Relaxed structures: Pnma PtGe(101) on P-3m1 SrZn2As2(0001)

2 cells of PtGe(101) on 4 of SrZn2As2(0001), with [010] along [1-100]; the film is strained by +0.3% and −2.0% in the plane and +1.1% along its normal. The learned potential PET-MAD placed the film on the substrate, for up to three pairs of terminations. DFT then relaxed up to 6 Å on each side of the interface, with the rest of the substrate held and the rest of the film rigid, and the same atoms of each slab alone.

The interface (32 As, 24 Ge, 24 Pt, 16 Sr and 32 Zn atoms), relaxed in r2SCAN+rVV10:
128
Lattice="0 7.2785 0 -8.4045 0 0 0 0 53.76" pbc="T T F"
Zn -6.304 1.214 6.964
Zn -2.102 1.214 6.964
Zn -4.203 4.853 6.964
Zn -0.001 4.853 6.964
As -4.205 2.425 7.312
As -0.003 2.425 7.312
As -6.306 6.065 7.312
As -2.104 6.065 7.312
Sr -4.202 0.004 9.418
Sr 0 0.004 9.418
Sr -6.303 3.643 9.418
Sr -2.101 3.643 9.418
As -6.303 1.213 11.389
As -2.101 1.213 11.389
As -4.202 4.852 11.389
As 0 4.852 11.389
Zn -4.202 2.426 12.109
Zn 0 2.426 12.109
Zn -6.303 6.065 12.109
Zn -2.101 6.065 12.109
Zn -6.303 1.213 13.977
Zn -2.101 1.213 13.977
Zn -4.202 4.852 13.977
Zn 0 4.852 13.977
As -4.202 2.426 14.698
As 0 2.426 14.698
As -6.303 6.065 14.698
As -2.101 6.065 14.698
Sr -4.202 0 16.667
Sr 0 0 16.667
Sr -6.303 3.639 16.667
Sr -2.101 3.639 16.667
As -6.303 1.213 18.636
As -2.101 1.213 18.636
As -4.202 4.852 18.636
As 0 4.852 18.636
Zn -4.202 2.426 19.356
Zn 0 2.426 19.356
Zn -6.303 6.065 19.356
Zn -2.101 6.065 19.356
Zn -6.303 1.213 21.224
Zn -2.101 1.213 21.224
Zn -4.202 4.852 21.224
Zn 0 4.852 21.224
As -4.202 2.426 21.944
As 0 2.426 21.944
As -6.303 6.065 21.944
As -2.101 6.065 21.944
Sr -4.202 0 23.913
Sr 0 0 23.913
Sr -6.303 3.639 23.913
Sr -2.101 3.639 23.913
As -6.303 1.213 25.883
As -2.101 1.213 25.883
As -4.202 4.852 25.883
As 0 4.852 25.883
Zn -4.202 2.426 26.603
Zn 0 2.426 26.603
Zn -6.303 6.065 26.603
Zn -2.101 6.065 26.603
Zn -6.303 1.213 28.471
Zn -2.101 1.213 28.471
Zn -4.202 4.852 28.471
Zn 0 4.852 28.471
As -4.2 2.398 29.185
As -0.01 2.434 29.174
As -6.293 6.078 29.194
As -2.104 6.058 29.198
Sr -0.014 0.066 31.138
Sr -6.26 3.629 31.088
Sr -2.185 3.611 31.153
Sr -4.152 7.264 31.235
As -0.023 4.829 32.681
As -6.256 1.29 33.229
As -4.311 4.91 33.337
As -1.988 1.107 33.468
Zn -6.522 6.071 33.514
Zn -0.009 2.556 33.639
Zn -3.986 2.492 33.938
Zn -1.992 5.543 33.989
Pt -5.701 1.687 35.738
Pt -1.479 3.592 35.758
Pt -5.638 5.347 35.772
Ge -7.428 7.163 35.846
Pt -1.484 7.253 35.758
Ge -7.374 3.575 35.881
Ge -3.919 3.512 36.441
Ge -3.927 7.204 36.398
Ge -1.763 1.783 37.429
Ge -1.754 5.395 37.371
Ge -6.708 1.74 38.095
Ge -6.673 5.381 38.112
Pt -4.19 5.362 38.241
Pt -4.237 1.724 38.258
Pt -0.001 3.575 38.311
Pt -0.024 7.195 38.287
Pt -1.723 1.739 39.891
Pt -5.938 3.555 39.9
Pt -1.734 5.379 39.87
Pt -5.944 7.191 39.877
Ge -3.467 3.554 40.021
Ge -3.471 7.195 40.013
Ge -0.042 3.566 40.753
Ge -0.042 7.205 40.753
Ge -6.223 1.728 41.612
Ge -6.223 5.367 41.612
Ge -2.764 1.741 42.356
Ge -2.764 5.38 42.356
Pt -0.291 1.74 42.469
Pt -4.493 3.558 42.458
Pt -0.291 5.38 42.469
Pt -4.493 7.197 42.458
Pt -6.256 1.744 44.054
Pt -2.06 3.557 44.103
Pt -6.256 5.383 44.054
Pt -2.06 7.196 44.103
Ge -7.94 3.563 44.272
Ge -7.94 7.202 44.272
Ge -4.46 3.564 44.978
Ge -4.46 7.203 44.978
Ge -2.23 1.743 46.077
Ge -2.23 5.383 46.077
Pt -4.693 1.743 46.528
Pt -0.424 3.565 46.513
Pt -4.693 5.382 46.528
Pt -0.424 7.204 46.513
Ge -7.16 1.745 46.786
Ge -7.16 5.384 46.786

The strained slab of Pnma PtGe(101) alone (24 Ge and 24 Pt atoms), relaxed in r2SCAN+rVV10:
48
Lattice="0 7.2785 0 -8.4045 0 0 0 0 25.6" pbc="T T F"
Ge -7.44 3.567 7.175
Ge -7.445 7.207 7.169
Pt -5.806 1.745 7.444
Pt -5.806 5.391 7.444
Pt -1.481 3.567 7.489
Pt -1.483 7.207 7.486
Ge -3.942 3.569 7.996
Ge -3.942 7.208 7.996
Ge -1.749 1.747 9.053
Ge -1.749 5.388 9.054
Ge -6.666 1.749 9.722
Ge -6.666 5.39 9.722
Pt -4.186 1.748 9.892
Pt -8.327 3.572 9.94
Pt -4.186 5.387 9.892
Pt -8.329 7.211 9.941
Pt -1.675 1.754 11.538
Pt -5.901 3.561 11.536
Pt -1.675 5.393 11.538
Pt -5.901 7.201 11.537
Ge -3.424 3.571 11.627
Ge -3.424 7.211 11.627
Ge 0 3.578 12.374
Ge 0 7.217 12.374
Ge -6.18 1.74 13.233
Ge -6.18 5.379 13.233
Ge -2.722 1.753 13.977
Ge -2.722 5.392 13.977
Pt -0.248 1.752 14.09
Pt -4.451 3.57 14.079
Pt -0.248 5.391 14.09
Pt -4.451 7.209 14.079
Pt -6.213 1.756 15.675
Pt -2.018 3.569 15.724
Pt -6.213 5.395 15.675
Pt -2.018 7.208 15.724
Ge -7.898 3.575 15.892
Ge -7.898 7.214 15.892
Ge -4.418 3.576 16.599
Ge -4.418 7.215 16.599
Ge -2.187 1.755 17.698
Ge -2.187 5.395 17.698
Pt -4.651 1.755 18.148
Pt -0.382 3.577 18.134
Pt -4.651 5.394 18.148
Pt -0.382 7.216 18.134
Ge -7.117 1.757 18.407
Ge -7.117 5.396 18.407

The interface (32 As, 24 Ge, 24 Pt, 16 Sr and 32 Zn atoms), relaxed in r2SCAN+rVV10:
128
Lattice="0 7.2785 0 -8.4045 0 0 0 0 53.76" pbc="T T F"
Zn -6.304 1.214 6.8
Zn -2.102 1.214 6.8
Zn -4.203 4.853 6.8
Zn -0.001 4.853 6.8
As -4.205 2.425 7.148
As -0.003 2.425 7.148
As -6.306 6.065 7.148
As -2.104 6.065 7.148
Sr -4.202 0.004 9.254
Sr 0 0.004 9.254
Sr -6.303 3.643 9.254
Sr -2.101 3.643 9.254
As -6.303 1.213 11.225
As -2.101 1.213 11.225
As -4.202 4.852 11.225
As 0 4.852 11.225
Zn -4.202 2.426 11.945
Zn 0 2.426 11.945
Zn -6.303 6.065 11.945
Zn -2.101 6.065 11.945
Zn -6.303 1.213 13.813
Zn -2.101 1.213 13.813
Zn -4.202 4.852 13.813
Zn 0 4.852 13.813
As -4.202 2.426 14.533
As 0 2.426 14.533
As -6.303 6.065 14.533
As -2.101 6.065 14.533
Sr -4.202 0 16.502
Sr 0 0 16.502
Sr -6.303 3.639 16.502
Sr -2.101 3.639 16.502
As -6.303 1.213 18.471
As -2.101 1.213 18.471
As -4.202 4.852 18.471
As 0 4.852 18.471
Zn -4.202 2.426 19.192
Zn 0 2.426 19.192
Zn -6.303 6.065 19.192
Zn -2.101 6.065 19.192
Zn -6.303 1.213 21.06
Zn -2.101 1.213 21.06
Zn -4.202 4.852 21.06
Zn 0 4.852 21.06
As -4.202 2.426 21.78
As 0 2.426 21.78
As -6.303 6.065 21.78
As -2.101 6.065 21.78
Sr -4.202 0 23.749
Sr 0 0 23.749
Sr -6.303 3.639 23.749
Sr -2.101 3.639 23.749
As -6.303 1.213 25.718
As -2.101 1.213 25.718
As -4.202 4.852 25.718
As 0 4.852 25.718
Zn -4.202 2.426 26.438
Zn 0 2.426 26.438
Zn -6.303 6.065 26.438
Zn -2.101 6.065 26.438
Zn -6.303 1.213 28.307
Zn -2.101 1.213 28.307
Zn -4.202 4.852 28.307
Zn 0 4.852 28.307
As -8.383 2.416 29.034
As -4.198 2.424 29.007
As -6.321 6.053 29.026
As -2.105 6.079 29.014
Sr -2.053 3.671 30.921
Sr -4.281 0 30.951
Sr -0.01 0.002 31.024
Sr -6.25 3.63 31.01
As -2.297 1.247 32.783
As -4.059 4.87 32.876
As -8.284 4.87 32.961
As -6.521 1.274 33.256
Zn -1.864 6.207 33.576
Zn -0.355 2.471 33.719
Zn -6.049 6.021 33.956
Zn -5.295 3.109 34.348
Ge -3.068 1.021 35.174
Ge -3.201 4.593 35.386
Pt -5.569 0.781 35.587
Ge -8.185 4.697 35.783
Ge -8.101 1.015 36.029
Pt -1.499 2.828 36.097
Pt -1.53 6.508 36.143
Pt -5.75 4.762 36.204
Pt -3.415 1.14 37.756
Pt -7.585 2.885 37.818
Ge -5.133 2.878 37.774
Pt -7.564 6.49 37.81
Ge -5.085 6.609 37.781
Pt -3.39 4.739 37.898
Ge -1.645 2.89 38.625
Ge -1.659 6.563 38.638
Ge -7.846 1.059 39.495
Ge -7.861 4.705 39.529
Ge -4.385 1.088 40.166
Ge -4.434 4.711 40.202
Pt -1.9 1.09 40.368
Pt -6.146 2.885 40.365
Pt -1.931 4.726 40.355
Pt -6.132 6.551 40.357
Pt -3.665 2.903 41.936
Pt -3.665 6.542 41.936
Pt -7.85 1.081 41.995
Pt -7.85 4.721 41.995
Ge -1.172 2.906 42.118
Ge -1.172 6.545 42.118
Ge -6.125 2.905 42.833
Ge -6.125 6.545 42.833
Ge -3.916 1.083 43.719
Ge -3.916 4.722 43.719
Pt -6.333 1.085 44.537
Ge -0.449 1.083 44.502
Pt -2.255 2.901 44.47
Pt -6.333 4.724 44.537
Ge -0.449 4.723 44.502
Pt -2.255 6.54 44.47
Pt -8.2 2.903 46.045
Pt -8.2 6.543 46.045
Pt -3.933 1.089 46.202
Pt -3.933 4.728 46.202
Ge -5.723 2.91 46.45
Ge -5.723 6.549 46.45
Ge -2.209 2.913 46.984
Ge -2.209 6.552 46.984

The strained slab of Pnma PtGe(101) alone (24 Ge and 24 Pt atoms), relaxed in r2SCAN+rVV10:
48
Lattice="0 7.2785 0 -8.4045 0 0 0 0 25.6" pbc="T T F"
Ge -3.323 1.08 7.008
Ge -3.323 4.719 7.008
Ge -8.251 1.081 7.516
Ge -8.251 4.719 7.516
Pt -1.612 2.901 7.82
Pt -1.612 6.539 7.82
Pt -5.779 1.083 7.897
Pt -5.779 4.718 7.897
Pt -7.573 2.901 9.421
Ge -5.078 2.901 9.428
Pt -7.573 6.54 9.421
Ge -5.078 6.54 9.424
Pt -3.319 1.081 9.539
Pt -3.319 4.721 9.539
Ge -1.6 2.902 10.279
Ge -1.6 6.541 10.279
Ge -7.812 1.081 11.138
Ge -7.812 4.721 11.138
Ge -4.389 1.08 11.851
Ge -4.389 4.72 11.851
Pt -1.883 1.083 12.017
Pt -6.125 2.9 12.012
Pt -1.883 4.722 12.017
Pt -6.125 6.539 12.012
Pt -7.85 1.079 13.64
Pt -3.665 2.901 13.581
Pt -7.85 4.718 13.64
Pt -3.665 6.54 13.581
Ge -1.172 2.904 13.763
Ge -1.172 6.543 13.763
Ge -6.124 2.903 14.479
Ge -6.124 6.542 14.479
Ge -3.916 1.081 15.364
Ge -3.916 4.72 15.364
Ge -0.449 1.081 16.148
Pt -2.254 2.899 16.115
Ge -0.449 4.72 16.148
Pt -2.254 6.538 16.115
Pt -6.333 1.083 16.183
Pt -6.333 4.722 16.183
Pt -8.199 2.901 17.691
Pt -8.199 6.54 17.691
Pt -3.933 1.086 17.847
Pt -3.933 4.726 17.847
Ge -5.723 2.908 18.095
Ge -5.723 6.547 18.095
Ge -2.209 2.91 18.629
Ge -2.209 6.55 18.629
